Relaxed structures: Ba2AuO2Br

Films of Ba2AuO2Br with (11-20) faces were cut to different thicknesses. Each has the bulk's composition, and bare surfaces. Indices refer to the conventional cell of the ordered crystal (R-3m). The in-plane lattice was held at the bulk's, and all atoms relaxed.

Ba2AuO2Br (R-3m), relaxed in HSE06:
{"group": "R-3m", "cell": {"a": 4.323, "c": 30.206}, "sites": [["Au", "3a", 0, 0, 0], ["Ba", "6c", 0, 0, 0.2465], ["Br", "3b", 0, 0, 0.5], ["O", "6c", 0, 0, 0.0662]]}

Ba2AuO2Br (R-3m), relaxed in r2SCAN+D4:
{"group": "R-3m", "cell": {"a": 4.327, "c": 29.792}, "sites": [["Au", "3a", 0, 0, 0], ["Ba", "6c", 0, 0, 0.2464], ["Br", "3b", 0, 0, 0.5], ["O", "6c", 0, 0, 0.0671]]}

The (11-20) surface of Ba2AuO2Br (R-3m), 4.3 Å film, relaxed in HSE06:
12
Lattice="10.3732 0.0378 0 -1.8279 7.2607 0 0 0 15.1468" pbc="T T F"
Br 5.187 0.019 6.404
Ba 2.355 1.888 6.636
Ba 6.191 5.41 6.636
O 7.488 3.432 6.875
Au -0.914 3.63 6.871
O 1.058 3.866 6.875
Au 0 0 8.276
O 1.971 0.236 8.272
O 6.574 7.063 8.272
Ba 7.104 1.78 8.511
Ba 1.441 5.518 8.511
Br 4.273 3.649 8.743

The (11-20) surface of Ba2AuO2Br (R-3m), 4.3 Å film, relaxed in PBEsol:
12
Lattice="10.1536 -0.0001 0 -1.8155 7.2116 0 0 0 15.1468" pbc="T T F"
Br 5.077 0 6.486
Ba 2.297 1.849 6.61
Ba 6.041 5.362 6.61
O 7.285 3.352 6.844
O 1.053 3.859 6.844
Au -0.908 3.606 6.873
Au 0 0 8.274
O 1.961 0.253 8.303
O 6.377 6.958 8.303
Ba 6.949 1.757 8.537
Ba 1.39 5.455 8.537
Br 4.169 3.606 8.661

The (11-20) surface of Ba2AuO2Br (R-3m), 4.3 Å film, relaxed in r2SCAN:
12
Lattice="10.2787 0.0035 0 -1.8354 7.2905 0 0 0 15.1468" pbc="T T F"
Br 5.139 0.002 6.436
Ba 2.316 1.879 6.602
Ba 6.128 5.415 6.602
O 7.388 3.393 6.854
Au -0.918 3.645 6.869
O 1.055 3.901 6.854
Au 0 0 8.277
O 1.973 0.255 8.293
O 6.47 7.039 8.293
Ba 7.046 1.77 8.545
Ba 1.398 5.524 8.545
Br 4.222 3.647 8.71

The (11-20) surface of Ba2AuO2Br (R-3m), 4.3 Å film, relaxed in r2SCAN+D4:
12
Lattice="10.24 0.0019 0 -1.8296 7.2673 0 0 0 15.1468" pbc="T T F"
Br 5.12 0.001 6.436
Ba 2.306 1.875 6.592
Ba 6.104 5.394 6.592
O 7.355 3.367 6.849
O 1.056 3.902 6.849
Au -0.915 3.634 6.866
Au 0 0 8.281
O 1.97 0.268 8.298
O 6.44 7.001 8.298
Ba 7.019 1.76 8.555
Ba 1.391 5.509 8.555
Br 4.205 3.635 8.71

The (11-20) surface of Ba2AuO2Br (R-3m), 6.4 Å film, relaxed in HSE06:
18
Lattice="10.3732 0.0378 0 -1.8279 7.2607 0 0 0 17.2935" pbc="T T F"
Br 5.187 0.019 6.339
Ba 2.267 1.818 6.563
Ba 6.278 5.481 6.563
Au -0.914 3.63 6.734
O 7.471 3.518 6.772
O 1.074 3.78 6.772
Au 0 0 8.647
O 1.926 0.524 8.647
Ba 7.168 1.879 8.647
Br 4.273 3.649 8.647
Ba 1.377 5.42 8.647
O 6.619 6.775 8.647
O 7.471 3.518 10.521
O 1.074 3.78 10.521
Au -0.914 3.63 10.559
Ba 2.267 1.818 10.731
Ba 6.278 5.481 10.731
Br 5.187 0.019 10.955

The (11-20) surface of Ba2AuO2Br (R-3m), 6.4 Å film, relaxed in PBEsol:
18
Lattice="10.1536 -0.0001 0 -1.8155 7.2116 0 0 0 17.2935" pbc="T T F"
Br 5.077 0 6.4
Ba 2.227 1.798 6.565
Ba 6.111 5.414 6.565
O 7.268 3.434 6.774
Au -0.908 3.606 6.779
O 1.07 3.778 6.774
Au 0 0 8.647
O 1.913 0.537 8.647
Ba 6.999 1.815 8.647
Br 4.169 3.606 8.647
Ba 1.339 5.397 8.647
O 6.425 6.674 8.647
O 7.268 3.434 10.519
Au -0.908 3.606 10.514
O 1.07 3.778 10.519
Ba 2.227 1.798 10.729
Ba 6.111 5.414 10.729
Br 5.077 0 10.894

The (11-20) surface of Ba2AuO2Br (R-3m), 6.4 Å film, relaxed in r2SCAN:
18
Lattice="10.2787 0.0035 0 -1.8354 7.2905 0 0 0 17.2935" pbc="T T F"
Br 5.139 0.002 6.358
Ba 2.235 1.822 6.543
Ba 6.208 5.472 6.543
O 7.371 3.477 6.763
Au -0.918 3.645 6.75
O 1.073 3.817 6.763
Au 0 0 8.647
O 1.923 0.544 8.647
Ba 7.094 1.835 8.647
Br 4.222 3.647 8.647
Ba 1.349 5.459 8.647
O 6.52 6.75 8.647
O 7.371 3.477 10.53
Au -0.918 3.645 10.543
O 1.073 3.817 10.53
Ba 2.235 1.822 10.751
Ba 6.208 5.472 10.751
Br 5.139 0.002 10.935

The (11-20) surface of Ba2AuO2Br (R-3m), 6.4 Å film, relaxed in r2SCAN+D4:
18
Lattice="10.24 0.0019 0 -1.8296 7.2673 0 0 0 17.2935" pbc="T T F"
Br 5.12 0.001 6.361
Ba 2.228 1.817 6.539
Ba 6.183 5.452 6.539
O 7.337 3.454 6.761
Au -0.915 3.634 6.751
O 1.073 3.815 6.761
Au 0 0 8.647
O 1.92 0.551 8.647
Ba 7.062 1.821 8.647
Br 4.205 3.635 8.647
Ba 1.348 5.448 8.647
O 6.49 6.718 8.647
O 7.337 3.454 10.533
Au -0.915 3.634 10.543
O 1.073 3.815 10.533
Ba 2.228 1.817 10.755
Ba 6.183 5.452 10.755
Br 5.12 0.001 10.932

The (11-20) surface of Ba2AuO2Br (R-3m), 8.6 Å film, relaxed in HSE06:
24
Lattice="10.3732 0.0378 0 -1.8279 7.2607 0 0 0 19.4403" pbc="T T F"
Br 5.187 0.019 6.353
Ba 2.276 1.814 6.574
Ba 6.27 5.484 6.574
O 7.479 3.509 6.827
Au -0.914 3.63 6.791
O 1.067 3.789 6.827
Br 4.273 3.649 8.545
Au 0 0 8.581
O 1.935 0.508 8.603
Ba 7.191 1.828 8.603
Ba 1.354 5.47 8.603
O 6.61 6.79 8.603
Ba 2.268 1.84 10.838
O 7.524 3.16 10.838
O 1.022 4.139 10.838
Ba 6.277 5.459 10.838
Br 5.187 0.019 10.895
Au -0.914 3.63 10.859
Au 0 0 12.649
O 1.981 0.159 12.613
O 6.565 7.14 12.613
Ba 7.184 1.854 12.866
Ba 1.362 5.445 12.866
Br 4.273 3.649 13.087

The (11-20) surface of Ba2AuO2Br (R-3m), 8.6 Å film, relaxed in PBEsol:
24
Lattice="10.1536 -0.0001 0 -1.8155 7.2116 0 0 0 19.4403" pbc="T T F"
Br 5.077 0 6.432
Ba 2.225 1.787 6.576
Ba 6.113 5.425 6.576
O 7.275 3.429 6.841
Au -0.908 3.606 6.845
O 1.063 3.783 6.841
Br 4.169 3.606 8.534
Au 0 0 8.594
O 1.924 0.519 8.611
Ba 7.016 1.769 8.624
Ba 1.322 5.442 8.624
O 6.414 6.693 8.611
Ba 2.23 1.837 10.816
O 7.322 3.087 10.829
Au -0.908 3.606 10.847
O 1.016 4.125 10.829
Ba 6.108 5.375 10.816
Br 5.077 0 10.906
Au 0 0 12.595
O 1.971 0.177 12.599
O 6.367 7.035 12.599
Ba 7.021 1.819 12.865
Ba 1.317 5.393 12.865
Br 4.169 3.606 13.009

The (11-20) surface of Ba2AuO2Br (R-3m), 8.6 Å film, relaxed in r2SCAN:
24
Lattice="10.2787 0.0035 0 -1.8354 7.2905 0 0 0 19.4403" pbc="T T F"
Br 5.139 0.002 6.368
Ba 2.236 1.81 6.543
Ba 6.207 5.484 6.543
O 7.378 3.476 6.823
Au -0.918 3.645 6.811
O 1.065 3.818 6.823
Br 4.222 3.647 8.539
Au 0 0 8.583
O 1.934 0.527 8.599
Ba 7.115 1.789 8.613
Ba 1.328 5.505 8.613
O 6.509 6.767 8.599
Ba 2.246 1.86 10.827
O 7.427 3.122 10.842
O 1.016 4.172 10.842
Ba 6.198 5.434 10.827
Br 5.139 0.002 10.902
Au -0.918 3.645 10.857
Au 0 0 12.629
O 1.983 0.173 12.617
O 6.46 7.121 12.617
Ba 7.125 1.839 12.897
Ba 1.318 5.455 12.897
Br 4.222 3.647 13.072

The (11-20) surface of Ba2AuO2Br (R-3m), 8.6 Å film, relaxed in r2SCAN+D4:
24
Lattice="10.24 0.0019 0 -1.8296 7.2673 0 0 0 19.4403" pbc="T T F"
Br 5.12 0.001 6.375
Ba 2.227 1.804 6.539
Ba 6.183 5.465 6.539
O 7.344 3.455 6.826
Au -0.915 3.634 6.819
O 1.066 3.814 6.826
Br 4.205 3.635 8.541
Au 0 0 8.586
O 1.931 0.532 8.599
Ba 7.083 1.776 8.619
Ba 1.328 5.493 8.619
O 6.479 6.737 8.599
Ba 2.242 1.86 10.821
O 7.394 3.103 10.841
O 1.016 4.166 10.841
Ba 6.168 5.409 10.821
Br 5.12 0.001 10.899
Au -0.915 3.634 10.855
Au 0 0 12.621
O 1.981 0.181 12.614
O 6.429 7.089 12.614
Ba 7.098 1.832 12.901
Ba 1.312 5.438 12.901
Br 4.205 3.635 13.065
